Relaxed structures from a DFT study of ClF3 adsorbed on AlN(0001), with NH2 on three in four of the top Al atoms and NH3 on the rest

They can include metastable forms and reference structures, such as a clean host or a free molecule. Learned potentials proposed many of the starting structures, and made any amorphous part.

A slab (Al48ClF3H36N60), relaxed in r2SCAN+rVV10 with the first 57 atoms held:
148
Lattice="10.7517 0 0 -5.3759 9.3113 0 0 0 33" pbc="T T F"
H 1.787 0.009 5
H -0.886 1.552 5
H 1.786 3.095 5
H 7.163 3.113 5
H 4.49 4.656 5
H 1.787 6.216 5
H 7.163 6.199 5
H -0.885 7.759 5
H 1.787 9.303 5
N 7.169 0.002 6.022
N 4.48 1.552 6.023
N 9.854 1.552 6.022
N 1.793 3.106 6.022
N 7.169 3.103 6.022
N -0.896 4.656 6.023
N 4.478 4.656 6.022
N -3.583 6.209 6.023
N 1.793 6.206 6.022
N -0.897 7.76 6.023
N 4.48 7.759 6.023
N -3.583 9.31 6.023
Al 3.621 0.063 6.587
Al 0.896 1.552 6.617
Al 6.199 1.552 6.587
Al 3.62 3.041 6.587
Al -1.755 3.167 6.587
Al 0.823 4.656 6.587
Al 6.272 4.656 6.617
Al -1.755 6.144 6.587
Al 3.62 6.271 6.587
Al 0.896 7.76 6.617
Al 6.199 7.759 6.587
Al 3.621 9.248 6.587
N 3.584 0 8.482
N 8.96 0 8.482
N 0.896 1.552 8.482
N 6.272 1.552 8.482
N -1.792 3.104 8.482
N 3.584 3.104 8.482
N 0.896 4.656 8.482
N 6.272 4.656 8.482
N -1.792 6.207 8.482
N 3.584 6.207 8.482
N -4.48 7.759 8.482
N 0.896 7.759 8.482
Al 1.792 0 9.07
Al 7.168 0 9.07
Al -0.896 1.552 9.07
Al 4.48 1.552 9.07
Al 1.792 3.104 9.07
Al 7.168 3.104 9.07
Al -0.896 4.656 9.07
Al 4.48 4.656 9.07
Al -3.584 6.207 9.07
Al 1.792 6.207 9.07
Al -0.896 7.759 9.07
Al 4.48 7.759 9.07
N 1.794 0.008 10.95
N -0.893 1.547 10.949
N 1.787 3.103 10.947
N 7.166 3.107 10.949
N 4.484 4.651 10.949
N 7.163 6.203 10.948
N -0.892 7.757 10.948
N 4.479 1.551 10.961
N -0.896 4.655 10.958
N 1.795 6.215 10.95
N 4.48 7.761 10.956
N 1.787 9.309 10.952
Al 8.954 0.002 11.569
Al 0.895 1.556 11.582
Al 6.277 1.555 11.568
Al 3.575 3.108 11.567
Al 8.958 3.094 11.56
Al 0.904 4.661 11.56
Al 6.271 4.653 11.584
Al -1.8 6.211 11.555
Al 3.59 6.201 11.562
Al -4.473 7.763 11.557
Al 0.896 7.76 11.579
Al -1.791 9.304 11.562
N 3.563 3.1 13.449
N 8.965 3.093 13.438
N 0.903 4.678 13.438
N -1.804 6.21 13.439
N 3.604 6.197 13.441
N -4.468 7.772 13.431
N 0.893 1.559 13.458
N 6.275 1.562 13.451
N 6.272 4.653 13.461
N 0.886 7.759 13.461
N -1.781 9.291 13.451
N 3.568 9.307 13.454
Al 4.478 1.553 13.976
Al -0.896 4.654 13.95
Al 4.49 7.76 13.98
Al 1.795 0.01 14.068
Al 7.152 0.004 14.09
Al 9.855 1.542 14.087
Al 1.767 3.116 14.092
Al 7.179 3.112 14.088
Al 4.484 4.637 14.086
Al 1.816 6.226 14.066
Al 7.151 6.214 14.077
Al -0.897 7.731 14.053
N 6.972 0.037 15.934
N 1.862 0.208 15.9
N 9.855 1.405 15.926
N 4.418 1.58 15.907
N 1.566 3.226 15.923
N 7.295 3.22 15.929
N 4.528 4.461 15.928
N -0.964 4.683 15.87
N 6.997 6.231 15.913
N 1.99 6.392 15.883
N 4.586 7.769 15.907
N -0.887 7.811 16.007
H -1.869 4.269 16.149
H 1.008 0.687 16.182
H 3.491 1.203 16.189
H 4.533 2.564 16.198
H -0.184 4.126 16.24
H -0.913 5.628 16.24
H 5.391 7.165 16.175
H -0.014 8.326 16.207
H -1.625 8.473 16.237
H 4.744 8.73 16.228
H 5.172 1.014 16.299
H 7.156 5.315 16.32
H 2.689 5.794 16.301
H 3.703 7.41 16.28
H 7.124 0.901 16.434
H 9.041 1.057 16.409
H 7.916 2.609 16.437
H 1.73 4.117 16.374
H 3.678 4.255 16.435
H -0.417 2.086 16.499
H 1.851 2.483 16.544
H 6.451 3.383 16.462
H 5.095 5.1 16.47
H 1.231 6.454 16.547
H -3.259 6.89 16.494
H 1.976 8.569 16.458
H -3.419 8.778 16.579
F 0.323 6.055 18.162
Cl -1.151 7.066 18.171
F -2.642 8.052 18.246
F -1.406 6.611 19.817

A slab (Al48ClF3H36N60), relaxed in r2SCAN+rVV10 with the first 57 atoms held:
148
Lattice="10.7517 0 0 -5.3759 9.3113 0 0 0 33" pbc="T T F"
H 1.787 0.009 5
H -0.886 1.552 5
H 1.786 3.095 5
H 7.163 3.113 5
H 4.49 4.656 5
H 1.787 6.216 5
H 7.163 6.199 5
H -0.885 7.759 5
H 1.787 9.303 5
N 7.169 0.002 6.022
N 4.48 1.552 6.023
N 9.854 1.552 6.022
N 1.793 3.106 6.022
N 7.169 3.103 6.022
N -0.896 4.656 6.023
N 4.478 4.656 6.022
N -3.583 6.209 6.023
N 1.793 6.206 6.022
N -0.897 7.76 6.023
N 4.48 7.759 6.023
N -3.583 9.31 6.023
Al 3.621 0.063 6.587
Al 0.896 1.552 6.617
Al 6.199 1.552 6.587
Al 3.62 3.041 6.587
Al -1.755 3.167 6.587
Al 0.823 4.656 6.587
Al 6.272 4.656 6.617
Al -1.755 6.144 6.587
Al 3.62 6.271 6.587
Al 0.896 7.76 6.617
Al 6.199 7.759 6.587
Al 3.621 9.248 6.587
N 3.584 0 8.482
N 8.96 0 8.482
N 0.896 1.552 8.482
N 6.272 1.552 8.482
N -1.792 3.104 8.482
N 3.584 3.104 8.482
N 0.896 4.656 8.482
N 6.272 4.656 8.482
N -1.792 6.207 8.482
N 3.584 6.207 8.482
N -4.48 7.759 8.482
N 0.896 7.759 8.482
Al 1.792 0 9.07
Al 7.168 0 9.07
Al -0.896 1.552 9.07
Al 4.48 1.552 9.07
Al 1.792 3.104 9.07
Al 7.168 3.104 9.07
Al -0.896 4.656 9.07
Al 4.48 4.656 9.07
Al -3.584 6.207 9.07
Al 1.792 6.207 9.07
Al -0.896 7.759 9.07
Al 4.48 7.759 9.07
N 1.792 0.007 10.949
N -0.892 1.548 10.95
N 1.787 3.103 10.949
N 1.794 6.213 10.949
N 7.163 6.202 10.947
N -0.891 7.758 10.948
N 4.479 1.553 10.959
N 7.166 3.108 10.951
N -0.896 4.654 10.958
N 4.484 4.652 10.951
N 4.479 7.76 10.956
N 1.788 9.31 10.951
Al 8.955 0.002 11.568
Al 0.895 1.555 11.583
Al 6.277 1.555 11.568
Al 3.575 3.109 11.568
Al 8.958 3.094 11.563
Al 0.904 4.66 11.563
Al 6.27 4.654 11.586
Al -1.799 6.21 11.551
Al 3.587 6.201 11.565
Al -4.474 7.761 11.555
Al 0.899 7.759 11.576
Al -1.792 9.307 11.558
N 8.964 3.093 13.443
N 0.901 4.675 13.443
N -1.801 6.211 13.433
N 3.596 6.198 13.445
N -4.469 7.764 13.429
N -1.785 9.296 13.443
N 0.895 1.556 13.46
N 6.273 1.561 13.451
N 3.565 3.103 13.451
N 6.271 4.656 13.467
N 0.892 7.759 13.456
N 3.572 9.306 13.451
Al 4.476 1.553 13.981
Al -0.898 4.657 13.956
Al -0.894 7.736 14.032
Al 4.489 7.758 13.98
Al 1.792 0.004 14.066
Al 7.157 0.005 14.086
Al 9.857 1.54 14.091
Al 1.768 3.114 14.092
Al 7.176 3.109 14.091
Al 4.481 4.642 14.086
Al 1.809 6.225 14.08
Al 7.159 6.213 14.076
N 6.986 0.029 15.926
N 1.863 0.134 15.91
N 9.852 1.381 15.928
N 4.406 1.607 15.912
N 1.573 3.195 15.925
N 7.273 3.207 15.933
N 4.528 4.493 15.93
N -0.968 4.647 15.872
N 7.066 6.247 15.93
N 1.95 6.38 15.906
N 4.597 7.76 15.908
N -0.874 7.885 15.959
H -1.883 4.252 16.146
H -0.012 8.457 16.068
H 1.035 0.636 16.225
H 3.503 1.208 16.227
H 4.492 2.596 16.19
H -0.213 4.039 16.212
H 5.431 7.2 16.183
H -1.634 8.534 16.164
H 4.716 8.734 16.214
H 5.16 1.079 16.347
H 7.131 5.3 16.295
H -0.859 5.547 16.331
H 2.638 5.784 16.344
H 3.734 7.375 16.298
H 7.107 0.884 16.449
H 9.018 1.055 16.394
H 1.716 4.078 16.396
H 3.677 4.292 16.436
H -2.96 6.759 16.418
H -0.412 2.043 16.515
H 1.853 2.447 16.544
H 7.892 2.604 16.454
H 6.425 3.372 16.459
H 5.095 5.121 16.484
H 1.165 6.428 16.542
H 1.961 8.549 16.452
H -3.504 8.616 16.491
F 0.004 5.913 18.121
Cl -0.777 7.55 18.199
F -1.513 9.155 18.316
F -0.72 7.466 19.921

A slab (Al48ClF3H36N60), relaxed in r2SCAN+rVV10 with the first 57 atoms held:
148
Lattice="10.7517 0 0 -5.3759 9.3113 0 0 0 33" pbc="T T F"
H 1.787 0.009 5
H -0.886 1.552 5
H 1.786 3.095 5
H 7.163 3.113 5
H 4.49 4.656 5
H 1.787 6.216 5
H 7.163 6.199 5
H -0.885 7.759 5
H 1.787 9.303 5
N 7.169 0.002 6.022
N 4.48 1.552 6.023
N 9.854 1.552 6.022
N 1.793 3.106 6.022
N 7.169 3.103 6.022
N -0.896 4.656 6.023
N 4.478 4.656 6.022
N -3.583 6.209 6.023
N 1.793 6.206 6.022
N -0.897 7.76 6.023
N 4.48 7.759 6.023
N -3.583 9.31 6.023
Al 3.621 0.063 6.587
Al 0.896 1.552 6.617
Al 6.199 1.552 6.587
Al 3.62 3.041 6.587
Al -1.755 3.167 6.587
Al 0.823 4.656 6.587
Al 6.272 4.656 6.617
Al -1.755 6.144 6.587
Al 3.62 6.271 6.587
Al 0.896 7.76 6.617
Al 6.199 7.759 6.587
Al 3.621 9.248 6.587
N 3.584 0 8.482
N 8.96 0 8.482
N 0.896 1.552 8.482
N 6.272 1.552 8.482
N -1.792 3.104 8.482
N 3.584 3.104 8.482
N 0.896 4.656 8.482
N 6.272 4.656 8.482
N -1.792 6.207 8.482
N 3.584 6.207 8.482
N -4.48 7.759 8.482
N 0.896 7.759 8.482
Al 1.792 0 9.07
Al 7.168 0 9.07
Al -0.896 1.552 9.07
Al 4.48 1.552 9.07
Al 1.792 3.104 9.07
Al 7.168 3.104 9.07
Al -0.896 4.656 9.07
Al 4.48 4.656 9.07
Al -3.584 6.207 9.07
Al 1.792 6.207 9.07
Al -0.896 7.759 9.07
Al 4.48 7.759 9.07
N 1.789 0.006 10.945
N 1.788 3.101 10.949
N 7.161 6.204 10.947
N -0.89 7.759 10.945
N 7.165 -0.001 10.954
N -0.895 1.551 10.951
N 4.481 1.555 10.956
N 7.164 3.109 10.953
N -0.899 4.654 10.955
N 4.481 4.656 10.953
N 1.79 6.211 10.956
N 4.477 7.759 10.957
Al 8.957 0.003 11.57
Al 0.894 1.553 11.582
Al 6.276 1.556 11.572
Al 3.578 3.108 11.568
Al 8.954 3.097 11.568
Al 0.896 4.652 11.556
Al 6.269 4.656 11.586
Al -1.799 6.214 11.553
Al 3.586 6.204 11.566
Al -4.477 7.763 11.559
Al 0.895 7.764 11.578
Al -1.794 9.308 11.552
N 0.888 4.657 13.442
N -1.802 6.219 13.425
N -4.479 7.77 13.435
N -1.791 9.305 13.424
N 0.894 1.555 13.456
N 6.275 1.559 13.458
N 3.572 3.104 13.45
N 8.957 3.098 13.451
N 6.264 4.66 13.467
N 3.58 6.201 13.46
N 0.899 7.758 13.464
N 3.579 9.308 13.454
Al 4.475 1.547 13.981
Al -0.912 4.662 13.978
Al 1.772 6.194 14.016
Al 4.483 7.761 14
Al 1.8 0.01 14.062
Al 7.168 0.005 14.089
Al -0.895 1.548 14.095
Al 1.775 3.103 14.087
Al 7.173 3.117 14.099
Al 4.482 4.638 14.096
Al -3.589 6.218 14.064
Al -0.902 7.761 14.071
N 1.904 0.141 15.915
N 7.049 0.13 15.929
N 9.908 1.432 15.934
N 4.398 1.483 15.912
N 1.644 3.199 15.907
N 7.241 3.225 15.938
N 4.475 4.543 15.938
N -0.971 4.793 15.889
N 1.932 6.294 15.939
N 7.056 6.271 15.919
N -0.851 7.663 15.919
N 4.685 7.84 15.929
H 2.904 6 16.072
H 1.907 7.297 16.096
H 5.559 7.294 16.138
H 4.851 8.844 16.13
H 3.475 1.043 16.152
H 7.038 1.116 16.178
H -1.883 4.45 16.204
H -0.876 5.801 16.155
H 1.086 0.636 16.261
H 5.155 0.894 16.27
H 4.477 2.424 16.3
H 7.023 5.318 16.271
H 0.002 8.082 16.281
H -0.291 2.12 16.432
H 1.656 4.073 16.408
H 3.654 4.21 16.424
H -0.245 4.256 16.357
H -2.898 6.681 16.391
H -1.589 8.137 16.425
H -3.466 8.585 16.436
H 9.082 1.2 16.465
H 1.906 2.462 16.545
H 7.92 2.748 16.511
H 6.395 3.4 16.465
H 5.019 5.14 16.545
H 3.971 7.554 16.594
H 2.189 8.978 16.667
F 2.789 7.62 18.128
F 0.574 4.781 18.237
Cl 1.639 6.178 18.165
F 1.596 6.287 19.885

A slab (Al48ClF3H36N60), relaxed in r2SCAN+rVV10 with the first 57 atoms held:
148
Lattice="10.7517 0 0 -5.3759 9.3113 0 0 0 33" pbc="T T F"
H 1.787 0.009 5
H -0.886 1.552 5
H 1.786 3.095 5
H 7.163 3.113 5
H 4.49 4.656 5
H 1.787 6.216 5
H 7.163 6.199 5
H -0.885 7.759 5
H 1.787 9.303 5
N 7.169 0.002 6.022
N 4.48 1.552 6.023
N 9.854 1.552 6.022
N 1.793 3.106 6.022
N 7.169 3.103 6.022
N -0.896 4.656 6.023
N 4.478 4.656 6.022
N -3.583 6.209 6.023
N 1.793 6.206 6.022
N -0.897 7.76 6.023
N 4.48 7.759 6.023
N -3.583 9.31 6.023
Al 3.621 0.063 6.587
Al 0.896 1.552 6.617
Al 6.199 1.552 6.587
Al 3.62 3.041 6.587
Al -1.755 3.167 6.587
Al 0.823 4.656 6.587
Al 6.272 4.656 6.617
Al -1.755 6.144 6.587
Al 3.62 6.271 6.587
Al 0.896 7.76 6.617
Al 6.199 7.759 6.587
Al 3.621 9.248 6.587
N 3.584 0 8.482
N 8.96 0 8.482
N 0.896 1.552 8.482
N 6.272 1.552 8.482
N -1.792 3.104 8.482
N 3.584 3.104 8.482
N 0.896 4.656 8.482
N 6.272 4.656 8.482
N -1.792 6.207 8.482
N 3.584 6.207 8.482
N -4.48 7.759 8.482
N 0.896 7.759 8.482
Al 1.792 0 9.07
Al 7.168 0 9.07
Al -0.896 1.552 9.07
Al 4.48 1.552 9.07
Al 1.792 3.104 9.07
Al 7.168 3.104 9.07
Al -0.896 4.656 9.07
Al 4.48 4.656 9.07
Al -3.584 6.207 9.07
Al 1.792 6.207 9.07
Al -0.896 7.759 9.07
Al 4.48 7.759 9.07
N 1.789 0.005 10.945
N 1.788 3.104 10.946
N 7.166 6.199 10.947
N -0.893 7.76 10.943
N -0.895 1.55 10.953
N 4.477 1.557 10.959
N 7.166 3.108 10.953
N -0.897 4.654 10.957
N 4.485 4.654 10.951
N 1.793 6.212 10.95
N 4.481 7.755 10.954
N 1.791 9.308 10.96
Al 0.898 1.556 11.578
Al 6.272 1.56 11.557
Al 3.573 3.115 11.571
Al 8.957 3.1 11.569
Al 0.9 4.658 11.564
Al 6.27 4.655 11.592
Al -1.795 6.214 11.56
Al 3.587 6.198 11.571
Al -4.471 7.756 11.554
Al 0.888 7.752 11.572
Al -1.796 9.306 11.56
Al 3.591 9.307 11.558
N 0.892 1.557 13.447
N 0.896 4.672 13.44
N -1.789 6.223 13.435
N -4.468 7.75 13.424
N -1.796 9.308 13.433
N 6.269 1.555 13.451
N 3.56 3.112 13.453
N 8.959 3.099 13.456
N 6.273 4.65 13.472
N 3.594 6.195 13.452
N 0.889 7.761 13.455
N 3.588 9.296 13.457
Al 7.153 0.003 13.966
Al 4.452 1.56 13.973
Al -0.898 4.669 13.985
Al 4.506 7.736 13.988
Al -0.886 1.559 14.074
Al 1.765 3.11 14.106
Al 7.174 3.111 14.107
Al 4.48 4.631 14.12
Al -3.571 6.205 14.069
Al 1.799 6.21 14.073
Al -0.902 7.768 14.101
Al -3.593 9.307 14.063
N 9.746 1.388 15.932
N 4.557 1.491 15.877
N 1.566 3.14 15.927
N 4.457 4.581 15.947
N -0.9 4.693 15.913
N 7.082 6.189 15.918
N 1.97 6.349 15.918
N 4.666 7.606 15.925
N -0.786 7.721 15.935
N 2.184 9.156 15.899
N -3.738 9.281 15.874
N 7.241 3.135 15.951
H 8.502 0.407 16.062
H 5.546 7.031 16.083
H 2.243 8.109 16.075
H 4.512 0.515 16.184
H -0.114 0.973 16.227
H 5.468 1.835 16.18
H -0.047 4.171 16.209
H -0.881 5.675 16.227
H 2.69 5.691 16.227
H -1.758 4.245 16.257
H 7.127 5.248 16.294
H 1.385 2.291 16.44
H 6.408 3.483 16.415
H 3.886 7.121 16.364
H 0.084 7.862 16.427
H -3.727 8.431 16.416
H 4.827 8.489 16.4
H 2.168 0.609 16.453
H 3.892 1.995 16.477
H -1.121 2.214 16.503
H 7.615 2.39 16.52
H 2.143 3.699 16.538
H 5.097 5.135 16.497
H 1.171 6.208 16.522
H -3.017 6.723 16.478
H 4.049 3.902 16.576
H -1.517 7.961 16.597
F 6.734 0.278 16.977
F 3.547 2.64 18.168
Cl 3.183 0.766 18.483
F -2.54 8.284 18.504

A slab (Al48ClF3H36N60), relaxed in r2SCAN+rVV10 with the first 57 atoms held:
148
Lattice="10.7517 0 0 -5.3759 9.3113 0 0 0 33" pbc="T T F"
H 1.787 0.009 5
H -0.886 1.552 5
H 1.786 3.095 5
H 7.163 3.113 5
H 4.49 4.656 5
H 1.787 6.216 5
H 7.163 6.199 5
H -0.885 7.759 5
H 1.787 9.303 5
N 7.169 0.002 6.022
N 4.48 1.552 6.023
N 9.854 1.552 6.022
N 1.793 3.106 6.022
N 7.169 3.103 6.022
N -0.896 4.656 6.023
N 4.478 4.656 6.022
N -3.583 6.209 6.023
N 1.793 6.206 6.022
N -0.897 7.76 6.023
N 4.48 7.759 6.023
N -3.583 9.31 6.023
Al 3.621 0.063 6.587
Al 0.896 1.552 6.617
Al 6.199 1.552 6.587
Al 3.62 3.041 6.587
Al -1.755 3.167 6.587
Al 0.823 4.656 6.587
Al 6.272 4.656 6.617
Al -1.755 6.144 6.587
Al 3.62 6.271 6.587
Al 0.896 7.76 6.617
Al 6.199 7.759 6.587
Al 3.621 9.248 6.587
N 3.584 0 8.482
N 8.96 0 8.482
N 0.896 1.552 8.482
N 6.272 1.552 8.482
N -1.792 3.104 8.482
N 3.584 3.104 8.482
N 0.896 4.656 8.482
N 6.272 4.656 8.482
N -1.792 6.207 8.482
N 3.584 6.207 8.482
N -4.48 7.759 8.482
N 0.896 7.759 8.482
Al 1.792 0 9.07
Al 7.168 0 9.07
Al -0.896 1.552 9.07
Al 4.48 1.552 9.07
Al 1.792 3.104 9.07
Al 7.168 3.104 9.07
Al -0.896 4.656 9.07
Al 4.48 4.656 9.07
Al -3.584 6.207 9.07
Al 1.792 6.207 9.07
Al -0.896 7.759 9.07
Al 4.48 7.759 9.07
N -0.898 1.554 10.943
N 1.791 3.106 10.946
N 7.164 3.107 10.949
N 7.162 6.199 10.95
N -3.574 9.295 10.933
N 4.48 1.558 10.964
N 4.479 4.648 10.96
N -0.899 4.665 10.951
N 1.79 6.215 10.953
N -0.885 7.759 10.953
N 4.474 7.762 10.958
N 1.792 9.31 10.96
Al 0.906 1.533 11.509
Al -1.798 3.114 11.548
Al 8.958 0.005 11.572
Al 6.278 1.555 11.579
Al 3.576 3.104 11.584
Al 0.894 4.665 11.552
Al 6.27 4.653 11.591
Al -1.8 6.219 11.57
Al 3.582 6.201 11.574
Al 0.9 7.762 11.602
Al 6.27 7.752 11.56
Al -1.784 9.306 11.563
N 0.919 1.505 13.348
N -1.781 3.121 13.428
N 0.887 4.656 13.436
N 3.587 6.199 13.449
N 6.262 7.754 13.435
N -1.78 9.307 13.442
N 8.982 0.036 13.477
N 6.278 1.562 13.462
N 3.534 3.088 13.498
N 6.268 4.646 13.468
N -1.806 6.225 13.452
N 0.91 7.765 13.488
Al 4.482 1.54 14.029
Al -0.836 1.593 13.958
Al 1.713 3.073 13.979
Al -0.898 4.684 14.01
Al 4.476 7.759 14.02
Al -3.574 9.288 14.033
Al 7.18 0.015 14.117
Al 7.184 3.113 14.094
Al 4.476 4.643 14.107
Al 1.805 6.2 14.107
Al 7.145 6.208 14.093
Al -0.89 7.765 14.097
N -0.305 2.053 15.772
N 1.061 2.65 15.799
N 1.905 0.09 15.873
N 7.385 3.222 15.931
N 4.52 4.428 15.919
N -0.971 4.874 15.937
N 1.866 6.219 15.936
N 6.977 6.271 15.921
N 4.416 7.632 15.927
N -0.835 7.72 15.938
N 7.138 -0.001 15.962
N 4.638 1.571 15.957
H 1.637 1.809 16.062
H -1.006 5.901 16.079
H 5.481 1.024 16.225
H 4.785 2.561 16.228
H -0.918 2.762 16.16
H -1.874 4.456 16.227
H 5.207 7.021 16.182
H 3.531 7.143 16.162
H -2.63 8.986 16.246
H 1.863 8.359 16.312
H 6.537 3.53 16.397
H 1.014 6.478 16.417
H -3.567 7.129 16.41
H -0.122 8.244 16.429
H 7.799 0.529 16.519
H 3.846 1.237 16.498
H 7.696 2.422 16.468
H 3.716 4.184 16.486
H 5.072 5.068 16.475
H 2.272 5.476 16.489
H 7.213 5.489 16.513
H 4.48 8.473 16.534
H -4.219 9.259 16.546
H 1.074 3.291 16.623
H -0.239 4.581 16.603
H -1.612 7.574 16.564
H -0.398 1.213 16.67
F 10.165 0.412 17.504
F 0.806 4.154 17.914
Cl 2.646 3.432 18.428
F 4.249 2.806 18.721

A slab (Al48H36N60), relaxed in r2SCAN+rVV10 with the first 57 atoms held:
144
Lattice="10.7517 0 0 -5.3759 9.3113 0 0 0 29" pbc="T T F"
H 1.787 0.009 5
H -0.886 1.552 5
H 1.786 3.095 5
H 7.163 3.113 5
H 4.49 4.656 5
H 1.787 6.216 5
H 7.163 6.199 5
H -0.885 7.759 5
H 1.787 9.303 5
N 7.169 0.002 6.022
N 4.48 1.552 6.023
N 9.854 1.552 6.022
N 1.793 3.106 6.022
N 7.169 3.103 6.022
N -0.896 4.656 6.023
N 4.478 4.656 6.022
N -3.583 6.209 6.023
N 1.793 6.206 6.022
N -0.897 7.76 6.023
N 4.48 7.759 6.023
N -3.583 9.31 6.023
Al 3.621 0.063 6.587
Al 0.896 1.552 6.617
Al 6.199 1.552 6.587
Al 3.62 3.041 6.587
Al -1.755 3.167 6.587
Al 0.823 4.656 6.587
Al 6.272 4.656 6.617
Al -1.755 6.144 6.587
Al 3.62 6.271 6.587
Al 0.896 7.76 6.617
Al 6.199 7.759 6.587
Al 3.621 9.248 6.587
N 3.584 0 8.482
N 8.96 0 8.482
N 0.896 1.552 8.482
N 6.272 1.552 8.482
N -1.792 3.104 8.482
N 3.584 3.104 8.482
N 0.896 4.656 8.482
N 6.272 4.656 8.482
N -1.792 6.207 8.482
N 3.584 6.207 8.482
N -4.48 7.759 8.482
N 0.896 7.759 8.482
Al 1.792 0 9.07
Al 7.168 0 9.07
Al -0.896 1.552 9.07
Al 4.48 1.552 9.07
Al 1.792 3.104 9.07
Al 7.168 3.104 9.07
Al -0.896 4.656 9.07
Al 4.48 4.656 9.07
Al -3.584 6.207 9.07
Al 1.792 6.207 9.07
Al -0.896 7.759 9.07
Al 4.48 7.759 9.07
N 4.482 1.562 10.979
N 9.852 1.553 10.959
N 1.792 3.107 10.955
N 7.166 3.11 10.969
N 4.48 4.649 10.978
N -0.899 4.663 10.974
N 1.792 6.218 10.967
N 7.16 6.195 10.965
N -0.883 7.757 10.965
N 4.471 7.76 10.977
N -3.575 9.297 10.957
N 1.791 9.31 10.977
Al 0.902 1.546 11.494
Al 8.955 3.108 11.546
Al 0.901 4.667 11.541
Al 6.266 7.742 11.538
Al -1.773 9.307 11.539
Al 8.955 0.005 11.561
Al 6.281 1.557 11.571
Al 3.573 3.108 11.578
Al 6.267 4.65 11.592
Al -1.802 6.221 11.558
Al 3.579 6.197 11.57
Al 0.901 7.761 11.596
N 0.914 1.517 13.354
N 0.897 4.663 13.432
N 6.259 7.748 13.438
N -1.776 9.306 13.437
N 8.979 0.032 13.49
N 6.281 1.565 13.47
N -1.77 3.106 13.457
N 3.534 3.091 13.506
N 6.264 4.644 13.492
N -1.813 6.229 13.457
N 3.585 6.196 13.469
N 0.903 7.766 13.501
Al -3.578 9.288 13.895
Al 4.483 1.546 13.999
Al -0.833 1.579 13.955
Al 1.717 3.079 14.013
Al -0.892 4.686 13.955
Al 4.469 7.756 13.993
Al 7.173 0.017 14.108
Al 7.187 3.11 14.097
Al 4.47 4.638 14.11
Al 1.796 6.2 14.094
Al 7.144 6.204 14.089
Al -0.894 7.757 14.092
N 1.938 0.006 15.85
N 1.128 2.696 15.78
N 4.664 1.578 15.946
N -0.162 2.003 15.86
N 7.391 3.225 15.945
N -0.963 4.822 15.897
N 1.844 6.231 15.947
N 6.945 6.242 15.934
N 4.406 7.647 15.936
N 7.096 0.008 15.963
N 4.45 4.399 15.953
N -0.936 7.823 15.955
H 1.938 1.013 16.103
H -0.995 5.818 16.133
H -2.511 8.897 16.068
H 5.533 1.04 16.171
H 4.801 2.584 16.171
H -1.84 4.358 16.216
H 5.215 7.059 16.217
H 3.517 7.152 16.169
H -0.846 2.59 16.349
H 3.589 4.136 16.423
H -0.141 4.448 16.364
H 7.096 5.353 16.397
H 1.016 6.549 16.438
H -0.19 8.316 16.435
H 1.844 8.389 16.353
H 7.692 0.605 16.528
H -0.098 1.195 16.518
H 7.79 2.451 16.467
H 6.547 3.469 16.457
H 2.265 5.502 16.508
H 4.417 8.502 16.506
H -4.127 8.877 16.463
H 3.938 1.238 16.569
H 4.918 5.058 16.562
H -3.415 6.94 16.553
H 1.327 3.093 16.696
H -1.526 7.397 16.656
